Relaxed structures from a DFT study of interstitial O in Si3N4 (P63/m)

They can include metastable forms and reference structures, such as a clean host or a free molecule. Learned potentials proposed many of the starting structures, and made any amorphous part.

A periodic cell (N96OSi72, charge -2), relaxed in DD-r2SCAN (24.8% exact exchange):
169
Lattice="0 -13.1054 0 11.3496 -6.5527 0 -3.7832 6.5527 11.5686" pbc="T T T"
N 8.584 -15.25 0.701
Si 5.369 -14.621 0.721
Si 9.983 -14.25 0.702
N 5.179 -12.906 0.717
N 1.37 -11.167 0.727
N 8.917 -11.143 0.722
Si -0.2 -10.451 0.72
Si 7.336 -10.431 0.748
N -0.005 -8.746 0.699
N 4.779 -8.726 0.741
N 7.546 -8.72 0.721
Si 1.57 -8.065 0.716
Si 9.137 -8.065 0.741
N 1.365 -6.357 0.709
N 8.963 -6.343 0.721
N 5.177 -4.502 0.708
Si 3.565 -3.878 0.732
N 1.013 -2.17 0.72
N 3.782 -2.175 0.703
Si 2.406 -1.156 0.73
Si 6.169 -7.684 0.791
N 9.958 -13.319 2.148
Si 6.06 -4.939 2.137
N 2.736 -4.405 2.128
N 7.646 -4.334 2.126
N 10.367 -17.495 2.167
Si 7.797 -15.731 2.161
N 6.216 -15.053 2.154
N 2.386 -13.352 2.186
Si 5.165 -11.988 2.185
Si 2.197 -11.642 2.178
Si 9.745 -11.602 2.175
N 3.774 -10.959 2.17
N 6.538 -10.96 2.174
Si 3.954 -9.256 2.169
N 2.381 -8.531 2.156
N 9.994 -8.482 2.163
N 6.053 -6.661 2.158
Si 1.335 -5.405 2.16
Si 8.977 -5.41 2.177
N -0.027 -4.361 2.152
Si 0.195 -2.652 2.176
N 8.592 -15.245 3.614
Si 5.316 -14.719 3.616
Si 9.998 -14.243 3.612
N 5.16 -12.959 3.616
N 1.373 -11.172 3.616
N 8.907 -11.232 3.615
Si -0.188 -10.447 3.614
Si 7.359 -10.38 3.616
N 7.613 -8.78 3.617
N 0.006 -8.743 3.613
N 4.699 -8.727 3.613
Si 9.079 -8.088 3.616
Si 1.583 -8.04 3.614
Si 5.195 -7.082 3.614
N 1.257 -6.341 3.615
N 9.004 -6.335 3.615
O 3.85 -6.194 3.616
N 5.391 -4.354 3.615
Si 3.646 -4.336 3.616
N 3.775 -2.33 3.616
N 0.999 -2.18 3.619
Si 2.457 -1.258 3.621
Si 5.164 -11.988 5.048
Si 2.198 -11.643 5.055
N 3.774 -10.959 5.059
N 6.539 -10.961 5.057
Si 3.954 -9.256 5.058
N 2.381 -8.53 5.071
N -1.392 -6.766 5.076
N 6.054 -6.661 5.07
Si 1.335 -5.405 5.071
Si 8.977 -5.41 5.052
Si -1.604 -5.048 5.055
Si 6.059 -4.939 5.092
N -0.027 -4.36 5.083
N 2.736 -4.404 5.103
N 7.646 -4.334 5.102
Si 0.195 -2.652 5.063
Si 7.796 -2.626 5.066
N -1.355 -1.929 5.071
N 6.215 -1.948 5.077
N 2.386 -0.247 5.055
N -0.983 2.163 5.062
Si 6.17 -7.684 6.436
N 8.583 -15.25 6.526
N 5.179 -12.906 6.516
N 1.371 -11.168 6.505
N 8.917 -11.143 6.509
Si -0.199 -10.452 6.508
Si 7.336 -10.431 6.483
N -0.005 -8.746 6.526
N 4.781 -8.727 6.484
N 7.546 -8.72 6.512
Si 1.571 -8.065 6.511
Si 9.137 -8.066 6.492
Si -1.367 -7.698 6.519
N 1.364 -6.356 6.521
N 8.963 -6.344 6.507
N 5.176 -4.502 6.52
Si 3.564 -3.876 6.501
N 1.013 -2.169 6.52
N 3.781 -2.175 6.53
Si 5.368 -1.516 6.512
Si 2.406 -1.156 6.515
Si 5.156 -11.954 7.949
N 3.781 -10.918 7.95
Si 3.992 -9.209 7.938
N 6.143 -6.749 7.921
Si -1.593 -5.032 7.95
Si -2.415 1.152 7.948
N 6.547 -10.933 7.95
N 2.412 -8.51 7.953
N -1.401 -6.75 7.964
Si 1.368 -5.399 7.956
Si 5.974 -5.029 7.951
N -0.007 -4.363 7.964
N 2.77 -4.39 7.958
N 7.564 -4.362 7.966
Si 0.201 -2.654 7.957
Si 7.772 -2.654 7.961
N -1.378 -1.958 7.951
N 6.2 -1.949 7.967
N 2.377 -0.207 7.968
Si 2.202 1.507 7.953
N -1.013 2.162 7.953
Si 7.35 -10.438 9.393
N -0.002 -8.735 9.398
N 4.796 -8.712 9.384
N 7.559 -8.73 9.393
Si 1.581 -8.058 9.398
Si -1.376 -7.699 9.405
Si 6.187 -7.689 9.369
N 1.396 -6.343 9.403
N -2.421 -4.588 9.402
N 5.145 -4.586 9.402
Si 3.567 -3.886 9.406
N 1.006 -2.159 9.408
N 3.776 -2.178 9.408
Si -2.206 -1.508 9.393
Si 5.36 -1.507 9.408
Si 2.402 -1.141 9.424
N -2.388 0.208 9.395
N 5.178 0.21 9.401
N 1.368 1.964 9.394
Si -0.211 2.66 9.4
N -2.772 4.391 9.407
Si 5.153 -11.953 10.849
N 3.782 -10.914 10.829
N 6.553 -10.941 10.843
Si 3.993 -9.206 10.833
N 2.42 -8.501 10.835
N -1.406 -6.757 10.849
N 6.164 -6.75 10.824
Si -1.584 -5.043 10.846
Si 5.973 -5.033 10.849
N -0.004 -4.365 10.847
N 7.559 -4.364 10.842
N -1.375 -1.959 10.84
Si -2.417 1.152 10.844
Si 2.194 1.522 10.848
N -1.012 2.159 10.843
Si 1.373 -5.4 10.853
N 2.762 -4.379 10.851
Si 0.206 -2.656 10.855
Si 7.767 -2.656 10.854
N 6.189 -1.957 10.851
N 2.36 -0.198 10.873

A periodic cell (N96OSi72, charge +1, net moment 1 μB), relaxed in r2SCAN:
169
Lattice="0 -13.173 0 11.4081 -6.5865 0 -3.8027 6.5865 11.6245" pbc="T T T"
N 8.622 -15.353 0.723
Si 5.396 -14.688 0.726
Si 10.028 -14.345 0.707
N 5.221 -12.96 0.734
N 1.369 -11.207 0.727
N 8.987 -11.193 0.74
Si -0.215 -10.507 0.721
Si 7.4 -10.479 0.733
N -0.006 -8.795 0.697
N 4.809 -8.798 0.728
N 7.584 -8.747 0.726
Si 1.577 -8.113 0.711
Si 9.192 -8.089 0.724
Si 6.156 -7.71 0.713
N 1.418 -6.387 0.721
N 8.992 -6.372 0.735
N 5.188 -4.479 0.673
Si 3.575 -3.871 0.707
N 1.037 -2.193 0.718
N 3.794 -2.163 0.73
Si 2.414 -1.14 0.724
N 5.853 -6.656 2.077
Si 5.967 -4.949 2.134
N 10.383 -17.586 2.179
Si 7.821 -15.841 2.179
N 6.234 -15.142 2.181
N 2.373 -13.378 2.183
N 10.028 -13.411 2.162
Si 5.176 -12.021 2.183
Si 2.195 -11.661 2.18
Si 9.854 -11.7 2.16
N 3.793 -10.992 2.185
N 6.603 -10.997 2.204
Si 3.958 -9.285 2.158
N 2.39 -8.579 2.164
N 10.092 -8.532 2.163
Si 1.41 -5.448 2.176
Si 8.982 -5.427 2.185
N 0.02 -4.412 2.18
N 2.796 -4.405 2.172
N 7.6 -4.392 2.187
Si 0.255 -2.707 2.168
O 7.181 -8.226 3.106
N 8.624 -15.344 3.633
Si 5.4 -14.695 3.635
Si 10.034 -14.341 3.631
N 5.215 -12.968 3.635
N 9.032 -11.357 3.642
N 1.366 -11.212 3.634
Si -0.215 -10.505 3.634
N -0.004 -8.795 3.629
N 4.677 -8.737 3.643
Si 1.582 -8.123 3.633
Si 5.783 -7.473 3.569
N 1.441 -6.396 3.632
N 5.182 -4.544 3.634
Si 3.581 -3.887 3.633
N 1.046 -2.206 3.632
N 3.804 -2.179 3.635
Si 2.424 -1.149 3.633
Si 7.453 -10.754 3.668
Si 9.464 -8.052 3.679
N 9.057 -6.388 3.651
N 7.973 -9.044 3.77
Si 5.156 -12.042 5.099
Si 2.193 -11.667 5.086
N 6.59 -11.056 5.102
N 3.789 -10.993 5.087
Si 3.954 -9.283 5.111
N 2.386 -8.58 5.104
N -1.374 -6.827 5.102
N 6.069 -6.739 5.075
Si 1.413 -5.456 5.09
Si 8.993 -5.421 5.1
Si -1.538 -5.116 5.113
Si 6.005 -4.994 5.092
N 0.032 -4.415 5.093
N 2.794 -4.41 5.089
N 7.613 -4.387 5.083
Si 0.296 -2.714 5.116
Si 7.824 -2.665 5.089
N 6.238 -1.966 5.089
N -1.237 -1.925 5.149
N 2.384 -0.213 5.09
N -1.018 2.178 5.091
N 7.611 -8.77 6.433
N 8.621 -15.352 6.546
N 5.198 -12.976 6.55
N 1.37 -11.211 6.537
N 8.999 -11.199 6.531
Si -0.211 -10.505 6.546
Si 7.408 -10.509 6.535
N 4.814 -8.778 6.53
Si 9.226 -8.093 6.545
Si 6.194 -7.735 6.509
N 1.423 -6.389 6.548
N 8.999 -6.379 6.542
Si 3.589 -3.899 6.55
N 3.814 -2.19 6.541
Si 5.403 -1.524 6.547
N -0.005 -8.795 6.564
Si 1.577 -8.114 6.558
Si -1.379 -7.76 6.557
N 5.183 -4.574 6.551
N 1.077 -2.215 6.569
Si 2.441 -1.152 6.551
Si 5.182 -12.016 7.994
N 3.803 -10.976 7.988
N 6.591 -10.991 7.981
Si 4.009 -9.262 7.997
N 2.427 -8.559 8
N -1.412 -6.793 7.997
N 6.189 -6.793 7.965
Si 1.387 -5.433 7.998
Si -1.587 -5.07 7.999
Si 6.01 -5.061 7.993
N 0.002 -4.396 7.995
N 2.787 -4.41 8
N 7.602 -4.392 7.996
Si 0.223 -2.683 8.001
Si 7.814 -2.675 7.999
N -1.367 -1.971 7.992
N 6.234 -1.966 8.001
N 2.394 -0.201 7.995
Si -2.427 1.158 7.999
Si 2.21 1.522 7.987
N -1.025 2.172 7.992
Si 7.394 -10.498 9.441
N 4.824 -8.761 9.441
N 7.604 -8.779 9.404
Si 6.221 -7.738 9.428
N -2.43 -4.611 9.443
N 5.174 -4.616 9.448
Si -2.21 -1.518 9.441
Si 5.393 -1.514 9.449
Si 2.415 -1.147 9.447
N -2.399 0.204 9.446
N 5.21 0.21 9.448
N 1.371 1.986 9.427
Si -0.216 2.681 9.439
N -2.785 4.409 9.448
N -0.002 -8.776 9.452
Si 1.591 -8.102 9.451
Si -1.385 -7.74 9.451
N 1.412 -6.377 9.451
Si 3.591 -3.906 9.452
N 1.02 -2.179 9.452
N 3.799 -2.188 9.455
Si 5.176 -12.011 10.896
N 3.801 -10.97 10.89
N 6.585 -11.001 10.893
Si 4.01 -9.253 10.894
N 2.434 -8.538 10.899
N -1.423 -6.786 10.897
N 6.194 -6.794 10.887
Si 1.385 -5.429 10.902
Si -1.597 -5.066 10.897
Si 6.011 -5.068 10.897
N -0.004 -4.398 10.897
N 2.787 -4.402 10.912
N 7.601 -4.393 10.902
Si 0.202 -2.686 10.892
Si 7.814 -2.677 10.896
N -1.381 -1.979 10.89
N 6.229 -1.965 10.906
N 2.358 -0.183 10.89
Si -2.423 1.156 10.897
Si 2.202 1.552 10.879
N -1.028 2.184 10.89

A periodic cell (N96OSi72), relaxed in r2SCAN:
169
Lattice="0 -13.173 0 11.4081 -6.5865 0 -3.8027 6.5865 11.6245" pbc="T T T"
N 8.643 -15.395 0.713
Si 5.397 -14.695 0.73
Si 10.038 -14.398 0.654
N 5.223 -12.968 0.729
N 1.387 -11.211 0.732
N 9.023 -11.051 0.671
Si -0.199 -10.523 0.729
Si 7.395 -10.466 0.711
N 0.022 -8.802 0.721
N 4.821 -8.762 0.726
N 7.595 -8.753 0.723
Si 1.607 -8.105 0.725
Si 9.197 -8.102 0.725
Si 6.214 -7.726 0.726
N 1.382 -6.386 0.73
N 9.011 -6.376 0.726
N 5.173 -4.612 0.725
Si 3.585 -3.914 0.729
N 1.016 -2.195 0.735
N 3.802 -2.198 0.728
Si 2.414 -1.166 0.733
N 10.398 -17.595 2.181
Si 7.82 -15.847 2.18
N 6.229 -15.16 2.18
N 9.981 -13.475 2.18
N 2.392 -13.387 2.182
O 8.54 -13.019 2.181
Si 5.212 -12.016 2.18
Si 2.228 -11.664 2.182
Si 9.672 -11.632 2.181
N 3.818 -10.983 2.181
N 6.609 -10.98 2.18
Si 4.021 -9.267 2.179
N 2.435 -8.557 2.18
N 10.034 -8.536 2.18
N 6.179 -6.78 2.178
Si 1.343 -5.422 2.18
Si 8.984 -5.432 2.18
Si 6.011 -5.056 2.178
N -0.064 -4.423 2.181
N 2.762 -4.414 2.179
N 7.605 -4.39 2.179
Si 0.187 -2.704 2.181
N 8.643 -15.395 3.647
Si 5.397 -14.695 3.63
N 5.222 -12.968 3.632
N 1.387 -11.212 3.632
Si -0.199 -10.523 3.634
Si 7.395 -10.466 3.649
N 0.021 -8.802 3.64
N 4.821 -8.762 3.633
N 7.595 -8.753 3.636
Si 1.607 -8.105 3.635
Si 9.197 -8.102 3.635
Si 6.214 -7.726 3.63
N 1.382 -6.386 3.631
N 9.011 -6.376 3.634
N 5.172 -4.612 3.63
Si 3.585 -3.914 3.629
N 1.016 -2.195 3.628
N 3.802 -2.198 3.632
Si 2.414 -1.165 3.632
Si 10.038 -14.398 3.706
N 9.023 -11.051 3.691
Si 5.189 -12.018 5.084
Si 2.216 -11.66 5.088
N 3.805 -10.981 5.086
N 6.585 -10.989 5.092
Si 4.017 -9.264 5.086
N 2.434 -8.552 5.089
N -1.42 -6.784 5.091
N 6.184 -6.787 5.086
Si 1.38 -5.433 5.089
Si 8.985 -5.433 5.087
Si 6.007 -5.065 5.083
Si -1.585 -5.039 5.095
N 0.011 -4.388 5.105
N 2.786 -4.42 5.084
N 7.6 -4.396 5.092
Si 0.211 -2.671 5.088
Si 7.81 -2.685 5.095
N 6.232 -1.971 5.086
N -1.365 -1.948 5.091
N 2.39 -0.212 5.085
N -1.014 2.168 5.087
N 8.624 -15.349 6.543
N 5.214 -12.967 6.538
N 1.377 -11.201 6.537
Si -0.209 -10.499 6.54
Si 7.398 -10.496 6.544
N -0.004 -8.779 6.537
N 4.824 -8.763 6.538
N 7.608 -8.779 6.54
Si 1.592 -8.106 6.541
Si 9.201 -8.101 6.54
Si 6.225 -7.741 6.533
N 1.408 -6.383 6.541
N 9.01 -6.378 6.542
N 5.176 -4.611 6.536
Si 3.591 -3.912 6.536
N 1.021 -2.176 6.542
N 3.803 -2.196 6.538
Si 5.395 -1.519 6.538
Si 2.422 -1.156 6.54
N 8.983 -11.201 6.553
Si -1.386 -7.736 6.553
Si 5.185 -12.016 7.99
N 3.803 -10.976 7.988
N 6.588 -10.995 7.996
Si 4.013 -9.261 7.988
N 2.427 -8.558 7.992
N -1.409 -6.789 8.002
N 6.195 -6.789 7.984
Si 1.383 -5.431 7.994
Si -1.59 -5.064 8.002
Si 6.013 -5.063 7.985
N 0.002 -4.391 7.999
N 2.784 -4.411 7.989
N 7.605 -4.389 7.99
Si 0.212 -2.675 7.993
Si 7.815 -2.673 7.996
N -1.374 -1.97 7.994
N 6.232 -1.966 7.991
N 2.394 -0.204 7.991
Si -2.423 1.157 7.993
Si 2.212 1.52 7.991
N -1.019 2.176 7.992
Si 7.396 -10.498 9.448
N 0.001 -8.783 9.447
N 4.82 -8.762 9.442
N 7.602 -8.778 9.449
Si 1.592 -8.107 9.447
Si 6.219 -7.735 9.432
N 1.412 -6.382 9.447
N 5.18 -4.614 9.433
Si 3.595 -3.909 9.44
N 1.022 -2.177 9.444
N 3.805 -2.193 9.444
Si -2.21 -1.519 9.444
Si 5.397 -1.514 9.444
Si 2.422 -1.154 9.445
N -2.395 0.205 9.444
N 5.208 0.209 9.442
N 1.374 1.974 9.441
Si -0.211 2.673 9.446
N -2.781 4.41 9.446
Si -1.381 -7.744 9.451
N -2.426 -4.613 9.454
Si 5.182 -12.019 10.897
N 3.798 -10.983 10.89
N 6.591 -11.004 10.9
Si 4.007 -9.272 10.89
N 2.429 -8.558 10.899
N -1.412 -6.798 10.905
N 6.184 -6.784 10.895
Si 1.387 -5.432 10.9
Si -1.586 -5.073 10.902
Si 6.02 -5.039 10.891
N 0.003 -4.394 10.9
N 2.782 -4.403 10.893
N 7.616 -4.388 10.882
Si 0.215 -2.678 10.896
Si 7.816 -2.671 10.899
N -1.368 -1.966 10.896
N 6.241 -1.948 10.893
N 2.381 -0.201 10.894
Si -2.423 1.154 10.896
Si 2.204 1.521 10.896
N -1.016 2.166 10.899

A periodic cell (N96OSi72, charge -2), relaxed in r2SCAN:
169
Lattice="0 -13.173 0 11.4081 -6.5865 0 -3.8027 6.5865 11.6245" pbc="T T T"
N 8.628 -15.328 0.704
Si 5.397 -14.695 0.725
Si 10.034 -14.323 0.705
N 5.206 -12.973 0.72
N 1.376 -11.224 0.731
N 8.963 -11.201 0.726
Si -0.202 -10.505 0.723
N -0.005 -8.791 0.703
N 4.804 -8.771 0.745
N 7.585 -8.765 0.725
Si 1.578 -8.107 0.719
Si 9.185 -8.106 0.745
N 1.372 -6.39 0.713
N 9.01 -6.376 0.725
N 5.203 -4.525 0.712
Si 3.583 -3.898 0.735
N 1.019 -2.181 0.724
N 3.802 -2.187 0.707
Si 2.418 -1.162 0.733
Si 7.374 -10.485 0.752
Si 6.201 -7.724 0.795
Si 6.091 -4.966 2.148
N 2.749 -4.427 2.139
N 7.685 -4.357 2.137
N 10.42 -17.586 2.177
Si 7.837 -15.812 2.171
N 6.249 -15.129 2.165
N 2.397 -13.419 2.197
N 10.008 -13.388 2.158
Si 5.192 -12.049 2.195
Si 2.208 -11.702 2.188
Si 9.795 -11.662 2.186
N 3.793 -11.015 2.181
N 6.572 -11.016 2.185
Si 3.974 -9.303 2.179
N 2.394 -8.575 2.167
N 10.047 -8.525 2.173
N 6.086 -6.696 2.169
Si 1.342 -5.433 2.17
Si 9.023 -5.438 2.188
N -0.027 -4.383 2.162
Si 0.196 -2.666 2.186
N 8.637 -15.323 3.631
Si 5.344 -14.793 3.633
Si 10.049 -14.316 3.629
N 5.188 -13.025 3.634
N 8.953 -11.292 3.633
N 1.379 -11.23 3.634
Si -0.189 -10.501 3.632
Si 7.399 -10.432 3.633
N 0.006 -8.788 3.631
N 4.727 -8.775 3.631
N 7.651 -8.823 3.635
Si 1.591 -8.081 3.631
Si 9.125 -8.131 3.634
Si 5.221 -7.12 3.632
N 1.262 -6.374 3.633
N 9.049 -6.369 3.632
O 3.866 -6.231 3.633
Si 3.664 -4.353 3.633
N 5.418 -4.374 3.632
N 3.795 -2.34 3.634
N 1.004 -2.191 3.637
Si 2.469 -1.263 3.638
Si 5.192 -12.049 5.072
Si 2.208 -11.703 5.079
N 3.793 -11.015 5.083
N 6.573 -11.017 5.081
Si 3.975 -9.303 5.082
N 2.394 -8.575 5.095
N -1.4 -6.801 5.101
N 6.087 -6.696 5.094
Si 1.342 -5.433 5.095
Si 9.022 -5.438 5.076
Si -1.612 -5.075 5.079
Si 6.09 -4.966 5.117
N -0.027 -4.383 5.108
N 2.749 -4.426 5.127
N 7.684 -4.357 5.127
Si 0.197 -2.666 5.088
Si 7.836 -2.64 5.091
N 6.249 -1.956 5.102
N -1.361 -1.939 5.095
N 2.397 -0.247 5.08
N -0.988 2.173 5.086
N 5.206 -12.973 6.548
N 1.377 -11.225 6.536
N 8.963 -11.201 6.54
Si -0.201 -10.506 6.539
Si 7.374 -10.485 6.515
N 4.806 -8.771 6.515
N 7.585 -8.765 6.543
Si 1.579 -8.106 6.542
Si 9.185 -8.107 6.523
Si 6.202 -7.723 6.468
N 9.009 -6.377 6.539
Si 3.582 -3.897 6.532
Si 5.396 -1.523 6.543
Si 2.418 -1.162 6.547
N 8.627 -15.329 6.557
N -0.005 -8.791 6.558
Si -1.374 -7.738 6.55
N 1.372 -6.389 6.553
N 5.202 -4.525 6.552
N 1.019 -2.18 6.552
N 3.801 -2.186 6.561
Si 5.183 -12.016 7.988
N 3.8 -10.974 7.988
N 6.581 -10.99 7.989
Si 4.013 -9.256 7.976
N 2.425 -8.553 7.991
N -1.409 -6.784 8.002
N 6.174 -6.783 7.959
Si 1.375 -5.427 7.994
Si -1.602 -5.058 7.988
Si 6.004 -5.055 7.989
N -0.007 -4.385 8.003
N 2.784 -4.413 7.997
N 7.603 -4.385 8.005
Si 0.203 -2.668 7.995
Si 7.812 -2.668 8
N -1.385 -1.968 7.99
N 6.233 -1.958 8.006
N 2.388 -0.207 8.006
Si -2.428 1.158 7.986
Si 2.213 1.514 7.992
N -1.018 2.172 7.991
Si 7.388 -10.492 9.438
N -0.002 -8.781 9.443
N 4.821 -8.757 9.429
N 7.598 -8.775 9.439
Si 1.59 -8.1 9.443
Si 6.219 -7.728 9.415
N 1.404 -6.376 9.448
N -2.434 -4.612 9.448
N 5.171 -4.61 9.448
Si -2.217 -1.516 9.439
N -2.4 0.209 9.44
N 5.205 0.211 9.447
N 1.374 1.974 9.44
Si -0.213 2.674 9.445
Si -1.384 -7.739 9.451
Si 3.585 -3.907 9.452
N 1.011 -2.169 9.454
N 3.796 -2.189 9.454
Si 5.388 -1.515 9.453
Si 2.414 -1.147 9.47
N -2.786 4.414 9.453
Si 5.179 -12.015 10.901
N 3.802 -10.971 10.882
N 6.587 -10.998 10.895
Si 4.014 -9.253 10.885
N 2.433 -8.544 10.887
N -1.413 -6.792 10.901
N 6.195 -6.784 10.876
Si 1.38 -5.428 10.906
Si -1.592 -5.069 10.899
Si 6.003 -5.059 10.902
N -0.004 -4.388 10.899
N 2.776 -4.402 10.904
N 7.598 -4.386 10.894
Si 0.208 -2.669 10.908
Si 7.807 -2.669 10.906
N -1.381 -1.969 10.893
N 6.221 -1.966 10.904
N 2.371 -0.199 10.926
Si -2.429 1.158 10.896
Si 2.205 1.53 10.901
N -1.017 2.169 10.895
